Relaxed crystal structures

Bi2Sn2O7 (Fd-3m), relaxed in HSE06:
{"group": "Fd-3m", "origin": 2, "cell": {"a": 10.598}, "sites": [["Bi", "16c", 0, 0, 0], ["Sn", "16d", 0.5, 0.5, 0.5], ["O", "8a", 0.125, 0.125, 0.125], ["O", "48f", 0.419, 0.125, 0.125]]}

Er2Sn2O7 (Fd-3m), relaxed in HSE06:
{"group": "Fd-3m", "origin": 2, "cell": {"a": 10.321}, "sites": [["Er", "16c", 0, 0, 0], ["Sn", "16d", 0.5, 0.5, 0.5], ["O", "8a", 0.125, 0.125, 0.125], ["O", "48f", 0.4112, 0.125, 0.125]]}

Nd2Pt2O7 (Fd-3m), relaxed in HSE06:
{"group": "Fd-3m", "origin": 2, "cell": {"a": 10.38}, "sites": [["Nd", "16c", 0, 0, 0], ["Pt", "16d", 0.5, 0.5, 0.5], ["O", "8a", 0.125, 0.125, 0.125], ["O", "48f", 0.4172, 0.125, 0.125]]}

Hg2Nb2O7 (Fd-3m), relaxed in HSE06:
{"group": "Fd-3m", "origin": 2, "cell": {"a": 10.452}, "sites": [["Hg", "16c", 0, 0, 0], ["Nb", "16d", 0.5, 0.5, 0.5], ["O", "8a", 0.125, 0.125, 0.125], ["O", "48f", 0.4358, 0.125, 0.125]]}

Er2Ge2O7 (Fd-3m), relaxed in HSE06:
{"group": "Fd-3m", "origin": 2, "cell": {"a": 9.84}, "sites": [["Er", "16c", 0, 0, 0], ["Ge", "16d", 0.5, 0.5, 0.5], ["O", "8a", 0.125, 0.125, 0.125], ["O", "48f", 0.4225, 0.125, 0.125]]}
